Relaxed structures: bilayer ZnAl2S4

The layers stand free in vacuum.

One layer alone (2 Al, 4 S and 1 Zn atoms), relaxed in r2SCAN+rVV10:
7
Lattice="3.6412 0 0 -1.8206 3.1534 0 0 0 37.8" pbc="T T F"
S 1.821 1.051 20.304
Al 0 2.102 21.246
S 0 2.102 23.437
Al 0 0 24.9
S 1.821 1.051 25.992
Zn 1.821 1.051 28.728
S 0 0 29.335
